Relaxed point defects in W3Te3SSe2 (Pnnm)

Each is one defect in a periodic cell, named by the atoms that it adds and removes. Nearby atoms may have rearranged, and its site needn't be the most stable one. Unless it was free, the lattice is the bulk crystal's, which may come from another functional.

One interstitial W atom (S8Se16Te24W25, charge +3, atomic moments summing to 0.9 μB), relaxed in r2SCAN+rVV10:
73
Lattice="0 11.6726 0 0 5.8363 -10.1775 -13.8473 0 0" pbc="T T T"
Te -5.293 7.423 -10.165
S -1.961 7.352 -10.167
W -10.514 8.183 -10.171
W -0.001 8.754 -10.168
W -3.332 9.324 -10.165
Te -8.553 10.085 -10.17
S -11.886 10.155 -10.17
Te -5.328 13.22 -10.171
S -1.913 13.268 -10.169
W -10.451 14.033 -10.168
W -3.396 15.147 -10.168
S -11.935 15.912 -10.167
Te -8.519 15.959 -10.168
W -3.371 12.281 -8.552
W -10.477 5.226 -8.548
W -3.39 6.441 -8.477
Se -8.91 7.199 -8.473
Se -4.937 10.31 -8.466
W -10.455 11.064 -8.477
Te -12.343 13.03 -8.494
Se -8.858 13.02 -8.462
Te -1.505 16.148 -8.489
Se -4.989 16.161 -8.456
Te -12.409 7.197 -8.42
Te -1.426 10.321 -8.423
Se -12.038 4.259 -6.803
Te -8.587 4.28 -6.778
Se -1.791 7.387 -6.762
Se -12.06 10.122 -6.767
Te -5.257 13.225 -6.781
Se -1.814 13.251 -6.799
Te -5.27 7.413 -6.742
W -10.489 8.163 -6.73
W -3.349 9.354 -6.732
Te -8.572 10.103 -6.745
W -10.467 13.966 -6.749
W -3.383 15.216 -6.747
S -4.828 4.486 -5.073
Te -1.434 4.477 -5.103
W -10.475 5.29 -5.09
W -3.372 6.381 -5.069
Te -12.413 7.194 -5.057
S -9.019 7.185 -5.086
S -4.821 10.321 -5.084
W -10.48 11.125 -5.072
W -3.369 12.219 -5.086
Te -12.414 13.031 -5.109
S -9.026 13.023 -5.075
Te -1.434 10.314 -5.049
W -10.498 2.318 -3.427
W -3.358 3.507 -3.43
Se -12.056 4.285 -3.397
Te -8.576 4.258 -3.418
Te -5.26 7.391 -3.38
Se -1.809 7.413 -3.356
W -10.465 8.129 -3.412
W -3.381 9.377 -3.41
Se -12.035 10.093 -3.359
Te -8.591 10.119 -3.378
Te -5.277 13.241 -3.412
Se -1.787 13.221 -3.392
Te -12.421 1.352 -1.735
Se -8.911 1.362 -1.693
Se -4.936 4.472 -1.685
Te -1.438 4.473 -1.74
W -10.457 5.229 -1.682
Te -12.342 7.195 -1.671
Se -8.859 7.183 -1.703
Se -4.989 10.324 -1.697
Te -1.504 10.313 -1.666
W -3.392 12.28 -1.682
W -3.37 6.446 -1.612
W -10.477 11.063 -1.608

One interstitial W atom (S8Se16Te24W25, charge +1, atomic moments summing to 0.8 μB), relaxed in r2SCAN+rVV10:
73
Lattice="0 11.6726 0 0 5.8363 -10.1775 -13.8473 0 0" pbc="T T T"
Te -5.326 7.434 -10.169
S -1.967 7.384 -10.172
W -10.485 8.181 -10.165
W 0 8.754 -10.169
W -3.362 9.327 -10.172
S -11.88 10.123 -10.164
Te -8.522 10.074 -10.168
Te -5.36 13.233 -10.171
S -1.943 13.267 -10.17
W -10.42 14.032 -10.164
W -3.428 15.148 -10.172
S -11.905 15.913 -10.166
Te -8.487 15.946 -10.165
W -3.407 12.289 -8.55
W -10.44 5.218 -8.544
W -3.422 6.46 -8.491
Se -8.879 7.189 -8.473
Se -4.968 10.316 -8.474
W -10.425 11.051 -8.485
Te -12.31 13.017 -8.49
Se -8.832 13.012 -8.462
Se -5.016 16.17 -8.464
Te -1.54 16.163 -8.494
Te -12.403 7.188 -8.419
Te -1.441 10.32 -8.429
Se -12.008 4.256 -6.8
Te -8.56 4.273 -6.772
Se -1.825 7.401 -6.777
Se -12.024 10.106 -6.775
Te -5.289 13.232 -6.781
Se -1.84 13.253 -6.803
W -3.417 15.217 -6.752
Te -5.302 7.415 -6.746
W -10.454 8.146 -6.729
W -3.39 9.361 -6.738
Te -8.547 10.093 -6.749
W -10.433 13.961 -6.746
S -4.862 4.494 -5.08
Te -1.469 4.484 -5.106
W -10.442 5.283 -5.08
W -3.404 6.389 -5.079
Te -12.378 7.188 -5.054
S -8.985 7.178 -5.079
S -4.853 10.331 -5.085
Te -1.469 10.322 -5.061
W -10.445 11.112 -5.071
W -3.402 12.232 -5.087
Te -12.378 13.022 -5.098
S -8.994 13.012 -5.074
W -10.457 2.311 -3.421
W -3.393 3.525 -3.431
Se -12.023 4.271 -3.383
Te -8.544 4.258 -3.413
Te -5.288 7.399 -3.388
Se -1.839 7.415 -3.359
W -10.431 8.126 -3.407
W -3.414 9.382 -3.412
Se -12.007 10.091 -3.356
Te -8.558 10.111 -3.379
Se -1.823 13.238 -3.385
Te -5.302 13.25 -3.41
Te -12.405 1.351 -1.73
Se -8.88 1.355 -1.685
Se -4.967 4.483 -1.686
Te -1.444 4.483 -1.74
W -10.426 5.211 -1.668
Te -12.308 7.182 -1.665
Se -8.832 7.174 -1.695
Se -5.015 10.332 -1.697
Te -1.538 10.325 -1.668
W -3.422 12.293 -1.674
W -3.407 6.454 -1.616
W -10.44 11.055 -1.609

S in place of one W atom (S9Se16Te24W23, charge +2), relaxed in r2SCAN+rVV10:
72
Lattice="0 11.6726 0 0 5.8363 -10.1775 -13.8473 0 0" pbc="T T T"
W -10.354 13.838 -10.151
S -11.763 10.03 -10.077
Te -8.334 10.11 -10.118
S -11.823 15.711 -10.143
Te -8.448 15.773 -10.12
W -3.469 6.635 -8.526
Se -9.072 7.03 -8.506
Se -5.055 10.515 -8.475
Te -1.59 10.498 -8.51
W -10.355 10.985 -8.452
W -3.467 12.474 -8.527
Te -12.277 12.882 -8.456
Se -5.055 16.346 -8.472
Te -1.583 16.344 -8.504
W -10.43 4.955 -8.428
Te -12.337 6.897 -8.405
Se -8.747 12.9 -8.415
Te -5.346 7.573 -6.781
Se -1.872 7.597 -6.814
W -3.463 9.552 -6.76
Se -11.968 9.898 -6.812
Te -8.526 9.859 -6.76
Te -5.332 13.418 -6.771
Se -1.864 13.431 -6.81
W -3.452 15.392 -6.759
Se -12.025 4.022 -6.716
Te -8.5 4.087 -6.696
W -10.427 7.891 -6.661
W -10.386 13.783 -6.687
S -4.896 4.679 -5.098
Te -1.519 4.657 -5.094
W -3.442 6.578 -5.104
Te -12.412 6.964 -5.059
S -4.899 10.516 -5.093
Te -1.518 10.491 -5.102
W -10.418 10.906 -5.075
W -3.438 12.411 -5.1
S -8.924 12.793 -5.084
W -10.431 5.083 -5.044
S -8.962 6.963 -5.038
Te -12.36 12.815 -5.036
W -10.377 2.058 -3.437
W -3.454 3.718 -3.437
Te -8.477 4.072 -3.388
Te -5.331 7.583 -3.423
Se -1.868 7.592 -3.382
W -10.411 7.941 -3.405
W -3.451 9.556 -3.435
Se -12.006 9.879 -3.388
Te -8.49 9.868 -3.438
Te -5.33 13.417 -3.422
Se -1.865 13.43 -3.381
Se -11.981 4.051 -3.323
Se -8.715 12.66 -1.823
Se -5.053 4.677 -1.722
Te -1.588 4.663 -1.682
W -10.354 5.117 -1.651
W -3.467 6.636 -1.669
Te -12.29 7.005 -1.651
Se -8.762 7.044 -1.712
Se -5.053 10.513 -1.717
Te -1.582 10.505 -1.688
W -10.381 10.767 -1.679
W -3.466 12.477 -1.668
Te -12.254 1.066 -1.594
S -10.208 2.634 -0.864
Te -5.414 1.733 -0.006
S -2.024 1.762 -0.006
W -3.486 3.655 -0.011
Te -5.402 7.582 -0.009
S -2.02 7.596 -0.007
W -3.471 9.494 -0.008

S in place of one W atom (S9Se16Te24W23, charge -4), relaxed in r2SCAN+rVV10:
72
Lattice="0 11.6726 0 0 5.8363 -10.1775 -13.8473 0 0" pbc="T T T"
Te -5.419 13.462 -10.173
W -3.485 15.368 -10.168
S -11.804 9.879 -10.141
Te -8.472 9.915 -10.145
W -10.378 13.829 -10.143
W -10.377 5.035 -8.666
Se -8.69 6.975 -8.709
Te -12.346 6.994 -8.637
W -3.466 6.666 -8.546
Se -5.06 10.558 -8.474
Te -1.565 10.554 -8.515
W -10.387 10.936 -8.509
W -3.469 12.523 -8.536
Te -12.29 12.848 -8.469
Se -5.081 16.396 -8.468
Te -1.573 16.377 -8.511
Se -8.761 12.846 -8.445
Se -11.957 4.071 -6.817
Te -8.542 4.109 -6.767
S -10.445 6.746 -6.828
Te -5.324 7.637 -6.775
Se -1.873 7.647 -6.818
W -3.448 9.632 -6.753
Se -11.927 9.888 -6.805
Te -8.497 9.959 -6.771
Te -5.355 13.471 -6.764
Se -1.866 13.485 -6.813
W -3.464 15.447 -6.758
W -10.386 13.762 -6.732
S -4.91 4.733 -5.089
Te -1.494 4.707 -5.101
W -3.429 6.614 -5.088
Te -1.483 10.543 -5.096
S -4.904 10.569 -5.092
W -10.412 11.025 -5.125
W -3.431 12.45 -5.1
Te -12.369 12.873 -5.094
S -8.91 12.863 -5.08
W -10.446 5.082 -4.953
Te -12.439 6.99 -4.908
S -8.93 6.957 -4.824
Te -8.579 9.882 -3.471
W -10.411 2.098 -3.429
W -3.444 3.773 -3.442
Te -8.517 4.061 -3.38
Te -5.338 7.629 -3.417
Se -1.849 7.641 -3.376
W -3.448 9.597 -3.446
Se -11.948 9.883 -3.431
Te -5.33 13.473 -3.424
Se -1.852 13.482 -3.389
Se -12.036 4.042 -3.309
W -10.406 7.865 -3.254
Se -8.768 1.104 -1.794
Te -12.304 1.112 -1.703
Se -5.055 4.728 -1.716
Te -1.566 4.723 -1.686
W -3.462 6.696 -1.657
Te -1.577 10.545 -1.682
Se -5.041 10.569 -1.722
W -10.393 10.838 -1.673
W -3.455 12.546 -1.661
W -10.396 5.017 -1.632
Se -8.763 6.946 -1.613
Te -12.331 6.956 -1.591
W -10.355 2.124 -0.123
Te -5.419 1.797 -0.012
S -2.001 1.813 -0.001
W -3.472 3.703 -0.012
S -2.002 7.65 -0.001
S -11.873 9.864 -0.043
Te -8.424 9.881 -0.043

S in place of one W atom (S9Se16Te24W23, charge +1, atomic moments summing to 2.4 μB), relaxed in r2SCAN+rVV10:
72
Lattice="0 11.6726 0 0 5.8363 -10.1775 -13.8473 0 0" pbc="T T T"
W -10.363 13.828 -10.156
S -11.82 15.715 -10.159
S -11.801 10.025 -10.095
Te -8.364 10.076 -10.123
Te -8.461 15.766 -10.138
W -3.47 6.639 -8.523
Se -5.06 10.515 -8.47
Te -1.591 10.5 -8.508
W -10.372 10.993 -8.456
W -3.469 12.476 -8.523
Te -12.296 12.882 -8.466
Te -1.585 16.345 -8.506
Se -5.059 16.35 -8.467
W -10.41 4.935 -8.433
Te -12.272 6.923 -8.428
Se -8.951 6.98 -8.433
Se -8.746 12.885 -8.429
Te -5.343 7.58 -6.775
Se -1.864 7.6 -6.812
W -3.459 9.555 -6.756
Se -11.964 9.886 -6.802
Te -8.538 9.87 -6.76
Te -5.332 13.422 -6.768
Se -1.863 13.434 -6.807
W -3.452 15.393 -6.757
Se -12.028 4.036 -6.728
Te -8.496 4.085 -6.707
W -10.396 13.785 -6.711
W -10.41 7.884 -6.64
S -4.898 4.683 -5.094
Te -1.519 4.659 -5.092
W -10.421 5.085 -5.053
W -3.438 6.582 -5.101
S -4.903 10.52 -5.092
Te -1.518 10.494 -5.099
W -10.414 10.905 -5.064
W -3.438 12.415 -5.096
Te -12.347 12.819 -5.054
S -8.934 12.801 -5.088
Te -12.394 6.969 -5.048
S -8.939 6.957 -5.029
W -10.381 2.065 -3.431
W -3.453 3.721 -3.433
Te -8.494 4.074 -3.389
Te -5.329 7.584 -3.421
Se -1.864 7.596 -3.378
W -10.415 7.945 -3.409
W -3.453 9.558 -3.435
Se -12.03 9.876 -3.399
Te -8.483 9.879 -3.433
Te -5.33 13.421 -3.419
Se -1.863 13.432 -3.374
Se -11.987 4.051 -3.336
Se -8.702 12.674 -1.819
Se -5.058 4.679 -1.719
Te -1.588 4.664 -1.678
W -10.372 5.106 -1.652
W -3.467 6.638 -1.665
Te -12.29 7.012 -1.652
Se -8.772 7.025 -1.714
Se -5.059 10.515 -1.717
Te -1.587 10.507 -1.683
W -10.389 10.766 -1.709
W -3.47 12.477 -1.663
Te -12.279 1.057 -1.633
S -10.236 2.616 -0.825
Te -5.415 1.737 -0.003
S -2.02 1.764 -0.003
W -3.487 3.657 -0.007
Te -5.403 7.582 -0.007
S -2.019 7.602 -0.004
W -3.478 9.5 -0.005

Se in place of one W atom (S8Se17Te24W23, charge +2), relaxed in r2SCAN+rVV10:
72
Lattice="0 11.6726 0 0 5.8363 -10.1775 -13.8473 0 0" pbc="T T T"
S -11.827 15.72 -10.151
S -11.803 10.081 -10.058
Te -8.327 10.154 -10.112
W -10.364 13.837 -10.141
Te -8.477 15.782 -10.13
W -3.464 6.648 -8.523
Se -5.051 10.528 -8.473
Te -1.587 10.51 -8.508
W -3.462 12.488 -8.524
Te -12.297 12.891 -8.458
Se -5.052 16.359 -8.472
Te -1.575 16.359 -8.502
W -10.451 4.945 -8.4
Te -12.314 6.877 -8.379
Se -9 6.991 -8.414
W -10.353 11.023 -8.438
Se -8.73 12.916 -8.42
Te -5.341 7.584 -6.778
Se -1.866 7.61 -6.812
W -3.459 9.563 -6.761
Se -11.952 9.87 -6.83
Te -8.518 9.851 -6.773
Te -5.328 13.432 -6.772
Se -1.86 13.445 -6.809
W -3.447 15.406 -6.76
Se -12.032 4.006 -6.699
Te -8.495 4.086 -6.692
W -10.385 13.775 -6.71
W -10.396 7.863 -6.621
S -4.893 4.692 -5.097
Te -1.516 4.668 -5.092
W -3.436 6.59 -5.102
Te -12.414 6.947 -5.062
S -4.896 10.526 -5.094
Te -1.516 10.501 -5.103
W -10.416 10.879 -5.09
W -3.434 12.422 -5.101
Te -12.36 12.791 -5.082
S -8.931 12.773 -5.107
W -10.431 5.067 -5.035
S -8.948 6.938 -4.998
W -10.39 2.041 -3.476
Te -8.484 9.843 -3.453
W -3.45 3.729 -3.436
Te -8.488 4.05 -3.378
Te -5.326 7.592 -3.421
Se -1.862 7.604 -3.38
W -10.419 7.941 -3.405
W -3.449 9.566 -3.435
Se -12.032 9.856 -3.424
Te -5.325 13.428 -3.422
Se -1.861 13.441 -3.381
Se -11.991 4.032 -3.326
Se -8.713 12.614 -1.88
Te -12.305 1.02 -1.706
Se -5.049 4.689 -1.721
Te -1.585 4.674 -1.68
W -10.366 5.113 -1.661
W -3.461 6.649 -1.667
Te -12.298 7.006 -1.651
Se -8.775 7.04 -1.705
Se -5.049 10.525 -1.716
Te -1.58 10.515 -1.689
W -10.4 10.73 -1.724
W -3.461 12.489 -1.667
Se -10.257 2.553 -0.736
Te -5.41 1.746 -0.006
S -2.018 1.774 -0.004
W -3.482 3.666 -0.009
Te -5.396 7.597 -0.009
S -2.015 7.61 -0.005
W -3.466 9.509 -0.006

Se in place of one W atom (S8Se17Te24W23, charge -2), relaxed in r2SCAN+rVV10:
72
Lattice="0 11.6726 0 0 5.8363 -10.1775 -13.8473 0 0" pbc="T T T"
Te -5.42 7.596 -10.171
S -2.02 7.618 -10.171
S -2.018 13.461 -10.173
W -3.492 15.352 -10.172
S -11.821 15.706 -10.155
S -11.835 10.054 -10.063
Te -8.384 10.094 -10.084
W -10.359 13.832 -10.141
Te -8.452 15.76 -10.142
W -10.39 4.95 -8.469
W -3.47 6.658 -8.511
Se -5.059 10.533 -8.458
Te -1.586 10.521 -8.498
W -10.37 11.023 -8.456
W -3.471 12.495 -8.52
Te -12.306 12.901 -8.472
Se -5.067 16.373 -8.455
Te -1.577 16.361 -8.502
Te -12.3 6.911 -8.44
Se -8.837 6.945 -8.41
Se -8.734 12.905 -8.418
Se -12.01 4.054 -6.754
Te -5.351 7.6 -6.764
Se -1.852 7.619 -6.807
Se -11.942 9.842 -6.825
Te -8.557 9.846 -6.778
Te -5.334 13.442 -6.759
Se -1.863 13.454 -6.803
Te -8.51 4.082 -6.717
W -10.394 7.84 -6.671
W -3.456 9.57 -6.746
W -10.397 13.784 -6.73
W -3.451 15.416 -6.75
S -4.895 4.705 -5.084
Te -1.506 4.682 -5.088
W -3.435 6.603 -5.098
Te -12.363 6.961 -5.057
S -4.902 10.54 -5.084
Te -1.508 10.513 -5.092
W -10.411 10.881 -5.09
W -3.435 12.435 -5.086
Te -12.353 12.791 -5.107
S -8.933 12.774 -5.126
W -10.42 5.07 -5.047
S -8.931 6.935 -5.027
W -10.396 13.662 -3.475
W -3.446 3.741 -3.426
Te -8.538 4.038 -3.364
Te -5.329 7.6 -3.413
Se -1.863 7.616 -3.371
W -10.41 7.923 -3.409
W -3.452 9.578 -3.426
Se -12.026 9.857 -3.412
Te -8.496 9.851 -3.446
Te -5.331 13.444 -3.411
Se -1.857 13.45 -3.367
Se -11.974 4.019 -3.33
Se -8.659 12.613 -1.892
Se -5.058 4.696 -1.713
Te -1.579 4.684 -1.67
W -3.466 6.656 -1.654
Se -8.782 7.01 -1.703
Se -5.065 10.535 -1.712
Te -1.588 10.518 -1.668
W -10.379 10.717 -1.702
W -3.47 12.495 -1.656
Te -12.347 12.659 -1.747
W -10.389 5.1 -1.611
Te -12.288 7.017 -1.648
Se -10.304 2.483 -0.769
W -3.485 3.678 0.001
Te -5.417 7.595 -0.001

Se in place of one W atom (S8Se17Te24W23, charge +1, atomic moments summing to 2.4 μB), relaxed in r2SCAN+rVV10:
72
Lattice="0 11.6726 0 0 5.8363 -10.1775 -13.8473 0 0" pbc="T T T"
S -11.813 15.716 -10.158
S -11.831 10.067 -10.089
Te -8.334 10.136 -10.115
W -10.363 13.826 -10.149
Te -8.465 15.766 -10.14
W -3.47 6.648 -8.525
Se -5.057 10.525 -8.469
Te -1.59 10.509 -8.508
W -3.466 12.485 -8.525
Te -12.307 12.89 -8.466
Se -5.06 16.36 -8.467
Te -1.585 16.354 -8.507
W -10.407 4.927 -8.417
Te -12.277 6.911 -8.408
Se -8.919 6.947 -8.394
W -10.373 11.018 -8.446
Se -8.738 12.896 -8.421
Te -5.34 7.588 -6.774
Se -1.863 7.608 -6.814
W -3.458 9.564 -6.756
Se -11.966 9.879 -6.81
Te -8.541 9.862 -6.769
Te -5.331 13.431 -6.77
Se -1.862 13.443 -6.808
W -3.452 15.403 -6.757
Se -12.036 4.03 -6.722
Te -8.493 4.074 -6.696
W -10.4 13.783 -6.716
W -10.413 7.876 -6.63
S -4.898 4.692 -5.095
Te -1.518 4.666 -5.093
W -3.437 6.59 -5.101
S -4.903 10.529 -5.094
Te -1.518 10.502 -5.1
W -10.418 10.89 -5.074
W -3.437 12.424 -5.097
Te -12.351 12.807 -5.068
S -8.939 12.788 -5.101
W -10.425 5.07 -5.049
S -8.94 6.94 -5.026
Te -12.4 6.953 -5.046
Te -8.481 9.852 -3.452
W -10.385 2.053 -3.449
W -3.452 3.73 -3.435
Te -8.5 4.062 -3.382
Te -5.327 7.59 -3.421
Se -1.863 7.605 -3.379
W -10.419 7.935 -3.415
W -3.454 9.566 -3.436
Se -12.04 9.859 -3.416
Te -5.329 13.43 -3.421
Se -1.862 13.441 -3.376
Se -11.987 4.038 -3.327
Se -8.672 12.624 -1.875
Te -12.314 1.013 -1.683
Se -5.055 4.689 -1.721
Te -1.586 4.673 -1.679
W -10.373 5.113 -1.656
W -3.464 6.648 -1.665
Te -12.291 7.014 -1.65
Se -8.774 7.029 -1.715
Se -5.06 10.524 -1.719
Te -1.59 10.512 -1.685
W -10.388 10.737 -1.733
W -3.47 12.486 -1.664
Se -10.223 2.537 -0.702
Te -5.415 1.748 -0.004
S -2.019 1.773 -0.005
W -3.485 3.667 -0.008
Te -5.402 7.592 -0.009
S -2.017 7.612 -0.005
W -3.48 9.509 -0.006

Se in place of one W atom (S8Se17Te24W23, charge -1, atomic moments summing to 0.8 μB), relaxed in r2SCAN+rVV10:
72
Lattice="0 11.6726 0 0 5.8363 -10.1775 -13.8473 0 0" pbc="T T T"
Te -5.415 7.594 -10.172
S -2.018 7.617 -10.172
W -3.483 9.512 -10.176
S -2.018 13.459 -10.172
W -10.358 13.833 -10.15
W -3.487 15.352 -10.173
S -11.82 15.709 -10.152
S -11.852 10.065 -10.078
Te -8.363 10.098 -10.103
Te -8.446 15.761 -10.144
W -10.389 4.961 -8.467
W -3.468 6.656 -8.512
Se -5.059 10.532 -8.459
Te -1.588 10.519 -8.497
W -10.376 11.016 -8.467
W -3.47 12.493 -8.518
Te -12.301 12.902 -8.476
Se -5.064 16.371 -8.457
Te -1.579 16.359 -8.5
Te -12.3 6.908 -8.426
Se -8.861 6.952 -8.411
Se -8.739 12.896 -8.421
Se -12.008 4.048 -6.754
Te -5.346 7.597 -6.765
Se -1.855 7.616 -6.804
Se -11.943 9.843 -6.828
Te -8.553 9.848 -6.782
Te -5.333 13.44 -6.761
Se -1.864 13.453 -6.802
Te -8.508 4.071 -6.714
W -10.397 7.829 -6.672
W -3.457 9.569 -6.747
W -10.395 13.776 -6.719
W -3.452 15.413 -6.75
S -4.897 4.703 -5.085
Te -1.51 4.678 -5.089
W -3.436 6.6 -5.096
S -4.903 10.537 -5.085
Te -1.515 10.51 -5.091
W -10.412 10.885 -5.094
W -3.437 12.434 -5.088
Te -12.353 12.794 -5.11
S -8.929 12.772 -5.119
W -10.42 5.061 -5.046
S -8.937 6.93 -5.023
Te -12.363 6.955 -5.049
W -10.397 2.008 -3.48
Te -8.5 9.848 -3.45
W -3.448 3.739 -3.427
Te -8.528 4.041 -3.366
Te -5.329 7.597 -3.413
Se -1.863 7.615 -3.371
W -10.408 7.919 -3.404
W -3.454 9.575 -3.426
Se -12.015 9.852 -3.414
Te -5.33 13.441 -3.411
Se -1.859 13.449 -3.368
Se -11.981 4.025 -3.333
Se -8.695 12.626 -1.877
Te -12.319 0.997 -1.733
Se -5.055 4.695 -1.712
Te -1.582 4.682 -1.67
W -3.465 6.656 -1.655
Se -8.775 7.013 -1.705
Se -5.063 10.534 -1.711
Te -1.589 10.518 -1.671
W -10.38 10.727 -1.696
W -3.469 12.493 -1.656
W -10.384 5.108 -1.626
Te -12.29 7.019 -1.646
Se -10.308 2.514 -0.745
Te -5.409 7.595 -0.001

Te in place of one W atom (S8Se16Te25W23, charge -2), loosely relaxed in r2SCAN+rVV10:
72
Lattice="0 11.6726 0 0 5.8363 -10.1775 -13.8473 0 0" pbc="T T T"
S -11.796 15.765 -10.162
Te -8.465 15.802 -10.161
S -11.824 10.031 -10.132
Te -8.422 10.049 -10.146
W -3.469 6.656 -8.52
Se -5.058 10.526 -8.468
Te -1.579 10.517 -8.508
W -10.38 10.964 -8.452
W -3.47 12.487 -8.527
Te -12.27 12.887 -8.491
Se -5.066 16.37 -8.462
Te -1.587 16.352 -8.51
W -10.376 4.932 -8.406
Te -12.267 6.92 -8.387
Se -8.774 12.883 -8.443
Se -8.771 6.903 -8.279
Te -5.34 7.601 -6.77
Se -1.854 7.615 -6.812
W -3.451 9.57 -6.755
Se -11.978 9.871 -6.82
Te -8.527 9.889 -6.782
Te -5.334 13.434 -6.771
Se -1.863 13.449 -6.812
W -3.453 15.41 -6.754
Se -12.03 4.049 -6.738
Te -8.482 4.066 -6.685
W -10.399 13.807 -6.73
W -10.397 7.906 -6.605
S -4.898 4.701 -5.091
Te -1.504 4.677 -5.098
W -10.42 5.051 -5.052
W -3.434 6.596 -5.103
S -4.901 10.536 -5.094
Te -1.507 10.509 -5.093
W -10.411 10.882 -5.121
W -3.434 12.432 -5.096
Te -12.347 12.795 -5.135
S -8.942 12.778 -5.138
S -8.924 6.922 -5.011
Te -12.367 6.95 -5.041
W -10.401 1.995 -3.474
Te -8.535 9.83 -3.451
W -3.443 3.744 -3.434
Te -5.332 7.594 -3.42
Se -1.865 7.611 -3.377
W -10.406 7.876 -3.385
W -3.456 9.571 -3.434
Se -11.986 9.843 -3.414
Te -5.324 13.448 -3.423
Se -1.862 13.45 -3.379
Se -11.958 4.017 -3.3
Te -8.568 4.027 -3.328
Se -8.522 12.62 -2.04
Te -12.501 12.65 -1.897
Se -5.059 4.691 -1.719
Te -1.574 4.683 -1.676
W -3.468 6.651 -1.662
Se -8.747 7.019 -1.691
Se -5.069 10.531 -1.722
Te -1.594 10.506 -1.677
W -10.378 10.831 -1.73
W -3.47 12.489 -1.667
W -10.393 5.144 -1.64
Te -12.311 7.039 -1.639
Te -10.335 1.918 -0.356
Te -5.417 1.759 -0.004
S -2.019 1.777 -0.005
W -3.48 3.675 -0.007
Te -5.418 7.588 -0.005
S -2.022 7.62 -0.003
W -10.36 8.014 -0.002
W -3.496 9.51 -0.005

Te in place of one W atom (S8Se16Te25W23, charge -1, atomic moments summing to 0.8 μB), relaxed in r2SCAN+rVV10:
72
Lattice="0 11.6726 0 0 5.8363 -10.1775 -13.8473 0 0" pbc="T T T"
Te -8.414 10.071 -10.156
W -10.358 13.848 -10.171
S -11.8 15.76 -10.172
Te -8.458 15.797 -10.168
S -11.82 10.052 -10.133
W -3.47 6.654 -8.52
Se -5.059 10.526 -8.467
Te -1.581 10.517 -8.508
W -10.386 11.016 -8.498
W -3.47 12.487 -8.526
Te -12.288 12.917 -8.483
Se -5.067 16.368 -8.462
Te -1.59 16.351 -8.51
W -10.377 4.925 -8.422
Te -12.266 6.909 -8.383
Se -8.758 12.904 -8.437
Se -8.771 6.893 -8.265
Se -11.953 9.854 -6.85
Te -5.338 7.6 -6.768
Se -1.856 7.613 -6.809
W -3.452 9.569 -6.756
Te -8.552 9.868 -6.811
Te -5.334 13.433 -6.77
Se -1.864 13.449 -6.81
W -3.455 15.409 -6.753
Se -12.025 4.051 -6.736
Te -8.482 4.066 -6.685
W -10.396 13.802 -6.72
W -10.394 7.849 -6.602
S -4.9 4.701 -5.091
Te -1.509 4.675 -5.096
W -3.435 6.595 -5.1
S -4.903 10.535 -5.096
Te -1.511 10.506 -5.094
W -10.415 10.879 -5.119
W -3.436 12.429 -5.097
Te -12.348 12.791 -5.13
S -8.941 12.769 -5.134
W -10.42 5.045 -5.039
Te -12.369 6.947 -5.013
S -8.935 6.917 -4.983
W -10.396 2.013 -3.478
Te -8.519 9.838 -3.458
W -3.446 3.742 -3.434
Te -5.332 7.593 -3.419
Se -1.866 7.611 -3.376
W -10.409 7.901 -3.368
W -3.458 9.571 -3.435
Se -11.997 9.853 -3.416
Te -5.323 13.445 -3.423
Se -1.865 13.449 -3.379
Se -11.97 4.014 -3.306
Te -8.545 4.027 -3.339
Se -8.533 12.627 -2.031
Te -12.486 12.655 -1.891
Se -5.059 4.691 -1.718
Te -1.579 4.681 -1.676
W -10.384 5.133 -1.666
W -3.469 6.651 -1.661
Se -8.747 7.021 -1.689
Se -5.068 10.531 -1.721
Te -1.597 10.506 -1.678
W -10.375 10.819 -1.735
W -3.471 12.489 -1.665
Te -12.311 7.032 -1.63
Te -10.332 1.929 -0.354
Te -5.416 1.758 -0.002
S -2.02 1.776 -0.003
W -3.482 3.675 -0.006
Te -5.415 7.588 -0.004
S -2.023 7.619 -0.002
W -3.495 9.51 -0.005

Te in place of one W atom (S8Se16Te25W23, charge +1, atomic moments summing to 0.8 μB), relaxed in r2SCAN+rVV10:
72
Lattice="0 11.6726 0 0 5.8363 -10.1775 -13.8473 0 0" pbc="T T T"
S -11.806 15.748 -10.165
Te -8.476 15.793 -10.161
S -11.871 10.168 -10.084
Te -8.356 10.19 -10.125
W -10.366 13.846 -10.14
W -3.462 6.653 -8.519
Se -5.049 10.53 -8.466
Te -1.582 10.519 -8.504
W -10.385 11.079 -8.467
W -3.461 12.491 -8.523
Te -12.321 12.944 -8.464
Se -5.055 16.366 -8.465
Te -1.577 16.357 -8.503
W -10.406 4.941 -8.399
Te -12.256 6.902 -8.401
Se -8.731 12.937 -8.419
Se -8.84 6.914 -8.322
Se -11.943 9.854 -6.854
Te -5.332 7.594 -6.77
Se -1.853 7.612 -6.807
W -3.45 9.567 -6.756
Te -8.556 9.855 -6.809
Te -5.325 13.435 -6.769
Se -1.859 13.45 -6.806
W -3.448 15.41 -6.755
Se -12.025 4.037 -6.71
Te -8.487 4.063 -6.681
W -10.395 13.782 -6.718
W -10.394 7.825 -6.61
S -4.893 4.699 -5.092
Te -1.512 4.672 -5.092
W -3.43 6.596 -5.097
S -4.895 10.531 -5.094
Te -1.512 10.505 -5.098
W -10.42 10.873 -5.103
W -3.432 12.428 -5.095
Te -12.361 12.786 -5.122
S -8.94 12.768 -5.121
W -10.421 5.052 -5.023
Te -12.389 6.94 -5.028
S -8.935 6.917 -4.988
W -10.405 2.058 -3.504
Se -12.047 9.831 -3.46
Te -8.483 9.823 -3.482
W -3.446 3.734 -3.434
Te -8.503 4.035 -3.359
Te -5.322 7.593 -3.417
Se -1.856 7.61 -3.375
W -10.419 7.926 -3.403
W -3.448 9.569 -3.434
Te -5.322 13.432 -3.417
Se -1.857 13.446 -3.376
Se -12.004 4.028 -3.326
Se -8.704 12.604 -1.932
W -10.401 10.715 -1.779
Te -12.376 12.639 -1.841
Se -5.047 4.693 -1.717
Te -1.582 4.679 -1.677
W -10.384 5.115 -1.68
W -3.458 6.655 -1.661
Se -8.779 7.035 -1.701
Se -5.052 10.53 -1.717
Te -1.585 10.513 -1.682
W -3.46 12.491 -1.663
Te -12.303 7.029 -1.642
Te -10.337 2.357 -0.444
Te -5.407 1.756 -0.002
S -2.012 1.778 0
W -3.476 3.673 -0.003
Te -5.398 7.598 -0.006
S -2.011 7.619 0
W -3.475 9.514 -0.002
